Relaxed point defects in Ra3SiO (Pnma)

Each is one defect in a periodic cell, named by the atoms that it adds and removes. Nearby atoms may have rearranged, and its site needn't be the most stable one. Unless it was free, the lattice is the bulk crystal's, which may come from another functional.

One O vacancy (O11Ra36Si12, charge +2), relaxed in r2SCAN:
59
Lattice="-7.9418 0 7.7597 0 -11.0906 7.7597 7.9418 11.0906 7.7597" pbc="T T T"
Ra -1.737 -0.495 2.477
Si 0.412 -2.764 3.754
O -3.969 0 3.877
Ra 1.6 0.453 5.536
Ra -2.369 0.458 6.258
Ra -0.139 -2.776 7.137
Si 3.539 2.758 7.607
O 0.006 -5.544 7.811
O -0.016 0.001 7.763
O 0.002 5.544 7.757
Si -3.546 -2.761 7.904
Si 4.498 8.354 7.885
Ra 0.092 -8.102 8.436
Ra 0.165 2.792 8.385
Ra 2.373 6.081 9.334
Ra -5.568 -5.079 9.383
Ra 2.378 -5.026 9.393
Ra 2.369 -0.463 9.37
Ra -5.466 -0.521 9.529
Ra -1.593 5.999 10.037
Ra 6.334 6.02 10.036
Ra -1.625 -4.991 10.059
Ra -1.561 -0.447 10.066
Ra 4.102 2.805 10.949
Ra -3.775 -8.26 10.972
Ra -3.87 2.787 11.006
Si 0.431 -2.756 11.522
Si 0.393 8.347 11.495
O -3.956 -5.554 11.648
O -3.957 -0.044 11.633
O 3.961 0.043 11.641
O -3.969 5.545 11.636
O 3.959 5.554 11.626
Si -0.389 -8.348 11.779
Si -0.427 2.756 11.751
Ra -4.097 -2.805 12.328
Ra 3.873 -2.788 12.268
Ra 3.776 8.26 12.301
Ra -6.331 -6.022 13.238
Ra 1.597 -5.999 13.237
Ra 1.566 0.447 13.209
Ra 1.629 4.988 13.216
Ra 5.469 0.522 13.743
Ra -2.37 -6.081 13.939
Ra -2.367 0.463 13.903
Ra -2.375 5.025 13.88
Ra 5.57 5.075 13.891
Ra -0.087 8.102 14.838
Ra -0.161 -2.795 14.888
Si -4.495 -8.356 15.388
Si 3.55 2.76 15.369
O 0.02 -0.004 15.51
O -0.004 5.543 15.463
Si -3.537 -2.759 15.666
Ra 0.144 2.775 16.136
Ra 2.372 -0.458 17.017
Ra -1.595 -0.454 17.738
Si -0.408 2.762 19.519
Ra 1.74 0.495 20.795

One O vacancy (O11Ra36Si12, charge +1, atomic moments summing to 0.2 μB), relaxed in r2SCAN:
59
Lattice="-7.9418 0 7.7597 0 -11.0906 7.7597 7.9418 11.0906 7.7597" pbc="T T T"
Ra -1.714 -0.499 2.423
Si 0.403 -2.776 3.759
O -3.969 -0.001 3.877
Ra 1.604 0.455 5.514
Ra -2.35 0.464 6.222
Ra -0.134 -2.776 7.142
Si 3.543 2.753 7.615
O 0.019 -5.548 7.797
O -0.011 0.003 7.755
O 0.002 5.545 7.757
Si -3.535 -2.776 7.897
Si 4.424 8.329 7.873
Ra 0.157 -8.152 8.437
Ra 0.156 2.787 8.377
Ra -5.582 -5.069 9.377
Ra 2.377 -5.022 9.387
Ra 2.369 -0.46 9.371
Ra 2.359 6.05 9.351
Ra -5.471 -0.522 9.473
Ra -1.62 -5.023 10.046
Ra -1.601 5.996 10.028
Ra 6.323 6.005 10.031
Ra -1.57 -0.449 10.055
Ra -3.79 -8.272 10.98
Ra -3.856 2.786 11.009
Ra 4.094 2.798 10.968
Si 0.415 -2.758 11.522
Si 0.394 8.333 11.491
O -3.96 -5.552 11.639
O -3.954 -0.039 11.635
O 3.957 0.038 11.639
O -3.969 5.545 11.636
O 3.963 5.551 11.635
Si -0.391 -8.335 11.783
Si -0.411 2.758 11.752
Ra -4.091 -2.799 12.306
Ra 3.86 -2.787 12.264
Ra 3.793 8.271 12.294
Ra -6.319 -6.007 13.243
Ra 1.605 -5.997 13.245
Ra 1.574 0.448 13.219
Ra 1.624 5.022 13.228
Ra 5.475 0.521 13.801
Ra -2.356 -6.05 13.923
Ra -2.366 0.459 13.902
Ra -2.374 5.021 13.887
Ra 5.585 5.068 13.897
Ra -0.154 8.151 14.837
Ra -0.152 -2.788 14.896
Si -4.42 -8.331 15.401
Si 3.538 2.776 15.377
O 0.015 -0.004 15.519
O -0.015 5.547 15.477
Si -3.539 -2.754 15.658
Ra 0.138 2.775 16.132
Ra 2.354 -0.466 17.052
Ra -1.6 -0.455 17.759
Si -0.399 2.776 19.515
Ra 1.718 0.498 20.85

One Si vacancy (O12Ra36Si11, charge +2), loosely relaxed in r2SCAN:
59
Lattice="-7.9418 0 7.7597 0 -11.0906 7.7597 7.9418 11.0906 7.7597" pbc="T T T"
Ra -1.619 -0.458 2.235
Si 0.398 -2.755 3.779
O 3.955 5.536 3.934
Ra 1.554 0.351 5.427
Ra -2.348 0.445 6.104
Ra -0.157 -2.784 7.151
O -7.923 0.001 7.745
O 0.027 -5.536 7.754
O 0.029 0.039 7.751
O -0.001 5.495 7.759
Si -3.568 -2.778 7.873
Si 4.394 8.271 7.888
Ra 0.188 -8.311 8.373
Ra 0.029 2.765 8.356
Ra 2.35 -5.077 9.335
Ra -5.582 -0.482 9.344
Ra -5.578 -5.055 9.364
Ra 2.272 -0.569 9.441
Ra 2.279 6.077 9.448
Ra -1.629 -5.099 10.01
Ra -1.661 -0.464 10.005
Ra -1.667 5.979 10.014
Ra 6.347 6.051 10.052
Ra -3.821 -8.314 11.013
Ra -3.905 2.774 11.005
Ra 4.138 2.771 11.019
Si 0.4 8.292 11.476
O -3.969 -5.543 11.616
Si 0.34 -2.743 11.576
O 3.96 0.029 11.619
O 3.964 5.494 11.606
O -3.973 0.012 11.666
Si -0.325 -8.306 11.753
Si -0.422 2.782 11.772
Ra -4.087 -2.776 12.263
Ra 3.84 -2.785 12.288
Ra 3.86 8.327 12.262
Ra -6.311 -5.993 13.229
Ra 1.56 -5.896 13.199
Ra 1.627 0.478 13.252
Ra 1.641 5.078 13.251
Ra -2.348 -5.991 13.875
Ra -2.308 0.435 13.893
Ra 5.596 0.461 13.917
Ra -2.327 5.08 13.927
Ra 5.588 5.071 13.91
Ra -0.119 8.314 14.863
Ra -0.161 -2.762 14.954
Si -4.293 -8.305 15.428
Si 3.57 2.765 15.399
O -0.025 0.005 15.499
O -0.042 5.545 15.484
Si -3.573 -2.723 15.653
Ra 0.231 2.77 16.167
Ra 2.371 -0.47 17.121
Ra -1.612 -0.468 17.828
O 3.968 0.003 19.39
Si -0.406 2.763 19.54
Ra 1.626 0.463 20.99

One Si vacancy (O12Ra36Si11, charge +1, atomic moments summing to 0.2 μB), relaxed in r2SCAN:
59
Lattice="-7.9418 0 7.7597 0 -11.0906 7.7597 7.9418 11.0906 7.7597" pbc="T T T"
Ra -1.615 -0.458 2.216
Si 0.4 -2.74 3.778
O 3.942 5.546 3.918
Ra 1.566 0.413 5.437
Ra -2.359 0.453 6.116
Ra -0.162 -2.777 7.137
O 0.028 -5.527 7.754
O 0.016 0.039 7.765
O -0.009 5.501 7.768
Si -3.576 -2.754 7.857
Si 4.39 8.256 7.879
Ra 0.162 -8.314 8.346
Ra 0.058 2.768 8.355
Ra 2.344 -5.076 9.342
Ra -5.571 -5.036 9.368
Ra -5.602 -0.483 9.35
Ra 2.294 6.079 9.449
Ra 2.282 -0.583 9.458
Ra -1.631 -5.093 9.991
Ra -1.664 -0.445 10.027
Ra -1.657 5.976 10.043
Ra 6.35 6.03 10.014
Ra -3.83 -8.315 11.025
Ra -3.882 2.774 10.985
Ra 4.172 2.778 10.971
Si 0.43 8.302 11.458
O -3.962 -5.532 11.619
Si 0.349 -2.762 11.558
O 3.969 0.02 11.617
O 3.968 5.498 11.605
O 3.978 11.077 11.622
Si -0.373 -8.309 11.728
O -3.979 0.006 11.659
Si -0.436 2.789 11.765
Ra -4.088 -2.756 12.276
Ra 3.847 -2.801 12.292
Ra 3.872 8.316 12.26
Ra -6.312 -5.983 13.239
Ra 1.568 -5.952 13.202
Ra 1.622 0.488 13.26
Ra 1.629 5.06 13.265
Ra -2.352 -5.992 13.883
Ra 5.595 0.474 13.892
Ra 5.598 5.061 13.881
Ra -2.375 0.53 13.951
Ra -2.393 4.976 13.995
Ra -0.138 8.296 14.85
Ra -0.176 -2.752 14.941
Si -4.312 -8.31 15.384
Si 3.616 2.765 15.414
O -0.007 0.014 15.508
O -0.006 5.547 15.483
O 0.012 11.079 15.5
Si -3.579 -2.731 15.656
Ra 0.24 2.773 16.221
Ra 2.384 -0.488 17.112
Ra -1.613 -0.46 17.807
Si -0.379 2.76 19.586
Ra 1.64 0.446 21.01

One Ra vacancy (O12Ra35Si12, charge -2), relaxed in r2SCAN:
59
Lattice="-7.9418 0 7.7597 0 -11.0906 7.7597 7.9418 11.0906 7.7597" pbc="T T T"
Ra -1.511 -0.202 2.169
Si 0.339 -2.682 3.688
O 3.955 5.511 3.878
Ra 1.654 0.449 5.528
Ra 1.648 5.092 5.55
Ra -2.313 0.475 6.096
Ra -0.153 -2.737 7.099
O 0.003 -5.287 7.673
Si 3.588 2.745 7.668
O 0.023 0.045 7.813
O 0.029 5.576 7.794
Si -3.607 -2.788 7.888
Si 4.324 8.349 7.856
Ra 0.096 2.77 8.382
Ra 2.269 -5.248 9.335
Ra -5.667 -0.333 9.311
Ra -5.625 -5.096 9.431
Ra 2.326 -0.469 9.398
Ra 2.34 6.024 9.403
Ra -1.513 -5.321 9.928
Ra -1.664 -0.5 9.988
Ra -1.664 5.974 9.988
Ra 6.304 6.028 10.023
Ra -3.854 -8.311 11.033
Ra -3.892 2.75 10.995
Ra 4.113 2.776 11.033
Si 0.329 -2.838 11.519
Si 0.374 8.294 11.464
O -3.983 -11.042 11.649
O -4.007 -5.576 11.632
O -3.975 0.004 11.626
O 3.991 -0.001 11.664
O 4.011 5.541 11.663
Si -0.348 -8.317 11.848
Si -0.373 2.759 11.792
Ra -4.137 -2.818 12.183
Ra 3.812 -2.791 12.22
Ra 3.871 8.371 12.252
Ra 1.655 0.44 13.296
Ra 1.661 5.105 13.282
Ra -6.326 -6.148 13.421
Ra -2.303 -5.955 13.834
Ra -2.355 0.427 13.877
Ra -2.353 5.04 13.878
Ra 5.668 0.538 13.955
Ra 5.675 4.989 13.956
Ra -0.137 -2.764 14.932
Ra -0.173 8.269 14.865
Si -4.165 -8.288 15.395
Si 3.49 2.76 15.405
O 0.01 10.832 15.426
O -0.023 -0.026 15.509
O -0.033 5.481 15.518
Si -3.609 -2.797 15.638
Ra 0.085 2.767 16.077
Ra 2.336 -0.444 17.214
Ra -1.63 -0.452 17.792
Si -0.371 2.772 19.435
Ra 1.61 0.621 21.188

One interstitial O atom (O13Ra36Si12, charge -2), relaxed in r2SCAN:
61
Lattice="-7.9418 0 7.7597 0 -11.0906 7.7597 7.9418 11.0906 7.7597" pbc="T T T"
Ra -1.653 -0.337 2.35
Si 0.382 -2.717 3.648
Ra 1.667 0.544 5.487
Ra 1.669 4.99 5.521
Ra -2.409 0.632 6.514
Ra -0.148 -2.744 7.049
O -0.134 -5.516 7.728
O 0.314 -0.192 7.698
Si 3.675 2.756 7.723
O 0.025 5.546 7.775
Si -3.6 -2.763 7.864
Si 4.339 8.342 7.916
Ra -0.014 -8.28 8.329
Ra 0.122 2.687 8.572
O -2.102 1.441 8.91
Ra 2.399 -0.548 9.339
Ra -5.583 -0.41 9.341
Ra -5.592 -5.056 9.401
Ra 2.368 -5.141 9.371
Ra 2.351 5.992 9.389
Ra -1.614 -5.104 10.029
Ra 6.269 5.993 9.986
Ra -1.563 -0.675 10.12
Ra -3.562 2.611 10.603
Ra -3.902 -8.296 11.135
Ra 4.053 2.767 11.08
Si 0.347 8.349 11.544
O -3.975 -5.473 11.625
Si 0.522 -2.95 11.608
O -3.948 -0.046 11.608
O 3.948 5.59 11.632
O 4.002 0.004 11.694
Si -0.434 -8.301 11.778
Si -0.222 2.842 11.965
Ra 3.825 8.429 12.239
Ra -4.161 -2.761 12.266
Ra 3.877 -2.805 12.27
Ra -6.467 -5.909 13.206
Ra 1.647 0.423 13.272
Ra 1.652 5.213 13.313
Ra -2.338 5.008 13.8
Ra -2.358 -5.984 13.9
Ra -2.329 0.493 13.87
Ra 5.573 0.457 13.927
Ra 5.535 5.12 13.903
Ra -0.101 -2.806 14.914
Ra -0.199 8.355 14.986
Si -4.799 -8.095 15.07
Si 3.59 2.79 15.447
O -0.013 0.013 15.507
O 0 5.582 15.542
Si -3.524 -2.806 15.621
O 7.88 0.007 15.554
Ra 0.133 2.812 16.074
Ra 2.325 -0.429 17.13
Ra -1.603 -5.028 17.783
Ra -1.644 -0.399 17.764
O -3.875 -5.511 19.336
O 3.839 0.026 19.357
Si -0.462 2.791 19.479
Ra 1.561 0.512 21.005

One interstitial O atom (O13Ra36Si12, charge -1, atomic moments summing to 0.4 μB), relaxed in r2SCAN:
61
Lattice="-7.9418 0 7.7597 0 -11.0906 7.7597 7.9418 11.0906 7.7597" pbc="T T T"
Ra -1.641 -0.386 2.345
Si 0.378 -2.749 3.7
Ra 1.666 0.534 5.497
Ra 1.673 4.981 5.526
Ra -2.386 0.568 6.432
Ra -0.137 -2.758 7.086
O -0.084 -5.55 7.729
O 0.239 -0.16 7.701
Si 3.651 2.75 7.705
O 0.003 5.541 7.761
Si -3.587 -2.758 7.862
Si 4.348 8.332 7.911
Ra -0.005 -8.303 8.349
Ra 0.068 2.706 8.532
O -2.269 1.536 8.813
Ra 2.388 -0.522 9.337
Ra -5.572 -0.404 9.334
Ra -5.584 -5.052 9.391
Ra 2.353 -5.108 9.413
Ra 2.344 5.986 9.385
Ra -1.635 -5.104 10.005
Ra 6.281 5.987 9.993
Ra -1.566 -0.58 10.081
Ra -3.614 2.648 10.682
Ra -3.896 -8.313 11.125
Ra 4.069 2.77 11.068
Si 0.35 8.355 11.547
O -3.962 -5.475 11.64
Si 0.475 -2.933 11.599
O -3.944 -0.012 11.602
O 3.951 5.575 11.627
O 3.991 0.01 11.685
Si -0.437 -8.311 11.773
Si -0.248 2.829 11.936
Ra 3.833 8.394 12.238
Ra 3.871 -2.788 12.293
Ra -4.133 -2.736 12.251
Ra -6.391 -5.915 13.237
Ra 1.644 0.437 13.271
Ra 1.66 5.198 13.311
Ra -2.336 5.024 13.83
Ra -2.328 -5.952 13.881
Ra -2.327 0.49 13.892
Ra 5.568 0.456 13.922
Ra 5.564 5.11 13.889
Ra -0.092 -2.79 14.926
Ra -0.19 8.332 14.979
Si -4.752 -8.135 15.109
O -0.013 0.017 15.509
Si 3.614 2.789 15.455
O 0.011 5.571 15.546
Si -3.531 -2.799 15.625
O 7.887 0 15.557
Ra 0.162 2.806 16.097
Ra 2.338 -0.432 17.121
Ra -1.606 -5.029 17.797
Ra -1.648 -0.406 17.762
O -3.885 -5.503 19.349
O 3.849 0.012 19.368
Si -0.417 2.802 19.507
Ra 1.543 0.449 20.974

One interstitial Si atom (O12Ra36Si13, charge +2), loosely relaxed in r2SCAN:
61
Lattice="-7.9418 0 7.7597 0 -11.0906 7.7597 7.9418 11.0906 7.7597" pbc="T T T"
Ra -1.635 -0.475 2.187
Si 0.324 -2.696 3.821
O 3.972 5.548 3.925
Ra 1.664 0.346 5.525
Ra -2.141 0.264 6.003
Ra -0.142 -2.817 7.241
Si 3.747 2.746 7.582
O -0.091 -5.55 7.777
O 0.15 -0.106 7.777
O 0.073 5.547 7.767
Si -3.597 -2.695 7.863
Si 4.396 8.307 7.871
Si -2.946 2.411 8.316
Ra -0.194 -8.294 8.352
Ra 0.37 2.751 8.358
Ra -5.573 -5.063 9.328
Ra 2.293 -5.155 9.42
Ra 2.404 -0.543 9.377
Ra -5.519 -0.324 9.408
Ra 2.39 6.041 9.39
Ra -1.683 -5.073 10.021
Ra -1.567 -0.362 10.032
Ra -1.632 5.853 10.001
Ra 6.334 6.018 10.028
Ra 4.17 2.754 10.999
Ra -3.911 -8.317 11.093
Ra -3.875 2.775 11.471
Si 0.371 8.254 11.539
O -3.985 -5.551 11.639
Si 0.379 -2.819 11.578
O 3.998 0 11.65
O 3.974 5.525 11.626
O -3.98 -0.052 11.722
O 3.937 11.081 11.665
Si -0.325 -8.327 11.776
Si -0.353 2.728 11.767
Ra -4.086 -2.785 12.249
Ra 3.882 -2.791 12.24
Ra 3.83 8.315 12.252
Ra -6.427 -5.854 13.176
Ra 1.64 5.063 13.242
Ra 1.629 -5.92 13.273
Ra 1.668 0.441 13.273
Ra -2.276 -5.992 13.874
Ra 5.577 0.438 13.872
Ra 5.544 5.108 13.881
Ra -2.276 0.32 13.957
Ra -2.283 5.212 13.962
Ra -0.06 8.345 14.943
Ra -0.088 -2.8 14.988
Si -4.883 -8.061 15.228
O 7.934 0.01 15.51
Si 3.642 2.774 15.457
O 0.04 5.57 15.538
O 0.039 -0.021 15.56
Si -3.555 -2.869 15.653
Ra 0.133 2.764 16.115
Ra 2.387 -0.454 17.138
Ra -1.579 -0.488 17.803
Si -0.348 2.755 19.508
Ra 1.605 0.409 21.025

One interstitial Si atom (O12Ra36Si13, charge +4), loosely relaxed in r2SCAN:
61
Lattice="-7.9418 0 7.7597 0 -11.0906 7.7597 7.9418 11.0906 7.7597" pbc="T T T"
Ra -1.577 -0.387 2.263
Si 0.355 -2.763 3.781
Ra 1.621 0.297 5.46
Ra 1.661 4.999 5.455
Ra -2.363 0.503 6.157
Ra -0.162 -2.778 7.238
O 0.093 5.454 7.67
O 0.043 -5.558 7.813
Si -3.546 -2.755 7.831
O 0.157 -0.072 7.813
Si 3.765 2.637 7.794
Si 4.296 8.378 7.988
Ra 0.378 2.583 8.272
Ra 0.168 -8.271 8.387
Ra -5.581 -5.029 9.339
Ra -5.593 -0.515 9.311
Ra 2.346 5.949 9.314
Ra 2.412 -5.085 9.458
Ra 2.491 -0.555 9.469
Ra -1.659 5.217 9.888
Ra -1.573 -5.106 10.029
Ra -1.538 -0.459 10.04
Ra 6.349 5.957 9.987
Ra -3.861 -8.274 10.988
Ra -3.954 2.567 11.09
Ra 3.905 2.914 11.197
Si 0.488 -2.819 11.47
O -3.94 -5.536 11.619
O -3.963 -0.117 11.64
O -3.983 5.335 11.64
O 3.856 5.658 11.645
O 3.991 0.145 11.727
Si -0.361 -8.396 11.769
Si -0.305 2.706 11.752
Ra -4.083 -2.796 12.171
Ra 4.016 8.361 12.192
Ra 3.947 -2.772 12.379
Ra 1.592 5.222 13.236
Ra -6.27 -5.945 13.289
Ra 1.654 0.445 13.289
Ra -2.234 -6.091 13.827
Ra -2.205 0.4 13.935
Ra -2.397 4.99 13.87
Ra 5.646 5.149 13.924
Ra 5.551 0.561 13.966
Ra -0.288 8.367 14.843
Ra 0.13 -2.888 14.873
Si 3.578 2.893 15.373
O -0.007 5.68 15.44
Si -4.325 -8.288 15.474
Si -3.344 -2.882 15.511
O 0.061 0.193 15.536
O -0.003 11.061 15.498
Ra 0.232 2.915 16.014
Ra 2.279 -0.361 17.143
Si -2.098 -2.725 17.358
Ra -1.633 0.359 17.853
Si -0.408 -2.835 18.876
O 3.881 0.022 19.438
Si -0.322 2.921 19.542
Ra 1.664 0.589 21.084

One interstitial Si atom (O12Ra36Si13, charge -2), loosely relaxed in r2SCAN:
61
Lattice="-7.9418 0 7.7597 0 -11.0906 7.7597 7.9418 11.0906 7.7597" pbc="T T T"
O 0.036 0.043 0.044
Ra -1.595 -0.282 2.289
Si 0.344 -2.764 3.744
Ra 1.607 0.433 5.477
Ra -2.418 0.48 6.13
Ra -0.205 -2.785 7.146
Si 3.566 2.699 7.6
O 0 -5.533 7.694
O -0.022 0.008 7.724
Si -3.656 -2.754 7.766
Si 4.44 8.3 8.039
Ra 0.206 -8.339 8.21
Ra 0.095 2.801 8.333
Ra 2.427 5.891 9.205
Ra -5.556 -5.154 9.292
Ra 2.325 -0.49 9.338
Ra -5.558 -0.373 9.316
Ra 2.334 -5.046 9.363
Ra -1.645 -5.179 9.943
Ra -1.647 -0.448 9.961
Ra 6.372 5.84 10.06
Si 0.908 8.31 10.909
Ra 4.067 2.745 11.015
Ra -3.798 2.814 11.042
Ra -3.957 -8.333 11.083
Si 0.232 -2.804 11.418
O -3.917 -11.049 11.623
O 3.857 -5.579 11.605
O -3.983 -5.542 11.605
O -3.965 0.007 11.582
O 3.847 0.025 11.599
O 4.04 5.468 11.613
Si -0.399 -8.333 11.684
Si -0.364 2.89 11.723
Ra 4.111 8.317 12.014
Ra -4.123 -2.776 12.138
Ra 3.713 -2.757 12.388
Ra 1.525 5.451 13.072
Ra 1.586 -6.052 13.177
Ra -6.338 -5.967 13.225
Ra 1.586 0.553 13.158
Ra -2.341 -5.965 13.863
Ra -2.349 0.424 13.857
Ra 5.604 0.357 13.863
Ra 5.53 5.043 13.862
Ra -2.342 5.2 13.861
Ra -0.09 -2.753 14.853
O 0.029 -0.004 15.339
Si -4.328 -8.281 15.412
O 0.012 -5.58 15.389
Si 3.559 2.812 15.423
Ra -0.138 8.309 15.405
Si -3.601 -2.763 15.527
O 0.025 5.495 15.575
Ra 0.145 2.765 16.017
Ra 2.438 -0.379 16.942
Ra -1.659 -4.982 17.745
Ra -1.684 -0.528 17.747
Si -0.347 2.696 19.511
Si -0.993 -2.742 20.102
Ra 1.486 0.052 20.829

One interstitial Si atom (O12Ra36Si13, charge +1, atomic moments summing to 0.3 μB), loosely relaxed in r2SCAN:
61
Lattice="-7.9418 0 7.7597 0 -11.0906 7.7597 7.9418 11.0906 7.7597" pbc="T T T"
Ra -1.626 -0.47 2.192
Si 0.325 -2.699 3.821
O 3.978 5.542 3.918
Ra 1.665 0.352 5.526
Ra -2.145 0.285 6.021
Ra -0.146 -2.819 7.239
Si 3.771 2.764 7.593
O -0.099 -5.545 7.776
O 0.145 -0.106 7.778
O 0.078 5.543 7.777
Si -3.601 -2.697 7.873
Si 4.394 8.316 7.878
Ra -0.213 -8.292 8.332
Si -2.945 2.448 8.318
Ra 0.377 2.739 8.398
Ra -5.577 -5.054 9.347
Ra 2.309 -5.179 9.402
Ra 2.4 -0.566 9.383
Ra -5.524 -0.253 9.375
Ra 2.383 6.038 9.397
Ra -1.665 -5.075 10.041
Ra -1.577 -0.371 10.038
Ra -1.622 5.863 10.006
Ra 6.328 6.01 10.023
Ra 4.156 2.75 10.999
Ra -3.905 -8.313 11.08
Ra -3.85 2.772 11.47
Si 0.377 8.284 11.548
O -3.992 -5.556 11.634
Si 0.397 -2.821 11.566
O 3.994 -0.009 11.644
O 3.973 5.53 11.626
O -3.98 -0.04 11.724
Si -0.305 -8.333 11.756
Si -0.329 2.743 11.796
Ra -4.095 -2.778 12.242
Ra 3.883 -2.808 12.238
Ra 3.836 8.328 12.244
Ra -6.433 -5.863 13.175
Ra 1.623 -5.938 13.278
Ra 1.671 0.427 13.271
Ra 1.647 5.074 13.254
Ra -2.299 -6.042 13.905
Ra 5.577 0.42 13.865
Ra 5.539 5.121 13.877
Ra -2.274 0.327 13.962
Ra -2.273 5.203 13.954
Ra -0.055 8.342 14.95
Ra -0.094 -2.811 14.975
Si -4.921 -8.095 15.221
Si 3.641 2.773 15.449
O 7.917 -0.003 15.5
O 0.04 5.568 15.544
O 0.039 -0.023 15.555
Si -3.542 -2.858 15.652
Ra 0.129 2.768 16.11
Ra 2.382 -0.448 17.132
Ra -1.588 -0.487 17.791
O 3.943 -0.001 19.419
Si -0.357 2.75 19.51
Ra 1.6 0.407 21.008

One interstitial Si atom (O12Ra36Si13, charge +3, atomic moments summing to 0.3 μB), loosely relaxed in r2SCAN:
61
Lattice="-7.9418 0 7.7597 0 -11.0906 7.7597 7.9418 11.0906 7.7597" pbc="T T T"
Ra -1.543 -0.392 2.244
Si 0.35 -2.764 3.806
O 3.911 5.309 3.94
Ra 1.65 0.257 5.476
Ra 1.628 5.041 5.476
Ra -2.333 0.513 6.151
Ra -0.132 -2.778 7.233
O 0.072 5.432 7.73
O 0.05 -5.55 7.808
Si -3.529 -2.764 7.84
O 0.145 -0.075 7.811
Si 3.773 2.625 7.797
Si 4.369 8.378 8.065
Ra 0.393 2.585 8.269
Ra 0.201 -8.248 8.374
Ra -5.572 -5.038 9.314
Ra -5.592 -0.524 9.29
Ra 2.349 5.982 9.339
Ra 2.488 -5.014 9.482
Ra 2.516 -0.582 9.498
Ra -1.633 5.222 9.92
Ra -1.547 -5.11 10.018
Ra -1.533 -0.43 10.018
Ra 6.372 5.976 9.965
Ra -3.831 -8.269 10.977
Ra -4.01 2.59 11.086
Ra 3.948 2.904 11.183
Si 0.466 -2.807 11.533
O -3.925 -5.566 11.596
O -3.968 -0.091 11.618
O -4.035 -11.064 11.682
O 3.859 5.655 11.66
Si -0.326 -8.391 11.769
O 3.969 0.162 11.766
Si -0.316 2.687 11.757
Ra -4.031 -2.8 12.05
Ra 4.057 8.359 12.198
Ra 3.912 -2.76 12.49
Ra 1.585 5.204 13.224
Ra -6.25 -5.92 13.287
Ra 1.657 0.444 13.301
Ra -2.244 -6.055 13.839
Ra -2.225 0.394 13.898
Ra -2.402 4.989 13.86
Ra 5.649 5.147 13.923
Ra 5.577 0.576 13.957
Ra -0.252 8.359 14.76
Ra 0.014 -2.831 15.023
Si -3.371 -2.829 15.311
Si 3.573 2.895 15.372
O 0.021 5.674 15.441
Si -4.31 -8.275 15.467
O 0.029 11.053 15.475
O 0.046 0.151 15.557
Ra 0.203 2.896 16.027
Ra 2.31 -0.366 17.161
Si -2.431 -2.796 17.382
Ra -1.639 0.262 17.832
Si -0.5 -2.856 18.78
Si -0.314 2.902 19.53
Ra 1.684 0.599 21.069

One interstitial Si atom (O12Ra36Si13, charge -1, atomic moments summing to 0.3 μB), loosely relaxed in r2SCAN:
61
Lattice="-7.9418 0 7.7597 0 -11.0906 7.7597 7.9418 11.0906 7.7597" pbc="T T T"
Ra -1.6 -0.264 2.285
Si 0.306 -2.772 3.715
Ra 1.609 0.434 5.478
Ra -2.413 0.484 6.133
Ra -0.203 -2.781 7.101
Si 3.572 2.702 7.615
O -0.004 -5.521 7.69
Si -3.642 -2.76 7.748
O -0.024 -0.002 7.719
O -7.899 0.041 7.794
Si 4.404 8.3 7.989
Ra 0.201 -8.328 8.23
Ra 0.098 2.777 8.342
Ra 2.426 5.872 9.2
Ra -5.535 -5.159 9.289
Ra 2.335 -5.05 9.345
Ra 2.33 -0.495 9.323
Ra -5.548 -0.369 9.313
Ra -1.647 -5.168 9.952
Ra -1.656 -0.456 9.96
Ra 6.353 5.805 10.045
Ra 4.048 2.741 11.035
Ra -3.821 2.795 11.039
Si 0.909 8.316 10.97
Ra -3.933 -8.311 11.075
Si 0.234 -2.79 11.476
O -3.916 -11.035 11.61
O 3.873 -5.587 11.59
O -3.985 -5.529 11.607
O -3.969 -0.007 11.587
O 3.861 0.019 11.594
O 4.025 5.475 11.607
Si -0.384 -8.331 11.687
Si -0.366 2.87 11.724
Ra 4.092 8.322 12.004
Ra -4.13 -2.778 12.163
Ra 3.696 -2.763 12.37
Ra 1.579 0.544 13.147
Ra 1.543 5.395 13.095
Ra -6.336 -5.994 13.222
Ra 1.589 -6.042 13.169
Ra -2.346 0.421 13.846
Ra -2.335 -5.955 13.86
Ra 5.596 0.386 13.88
Ra 5.532 5.038 13.868
Ra -2.353 5.168 13.87
Ra -0.101 -2.766 14.893
Si -4.338 -8.279 15.408
O 0.017 -5.581 15.422
O 0.031 -0.005 15.374
Si 3.56 2.812 15.411
Ra -0.166 8.313 15.365
Si -3.577 -2.766 15.555
O 0.034 5.511 15.564
Ra 0.154 2.777 16.018
Ra 2.435 -0.346 16.945
Ra -1.652 -5.05 17.746
Ra -1.664 -0.448 17.747
Si -0.354 2.704 19.504
Si -0.97 -2.741 20.067
Ra 1.514 0.121 20.842
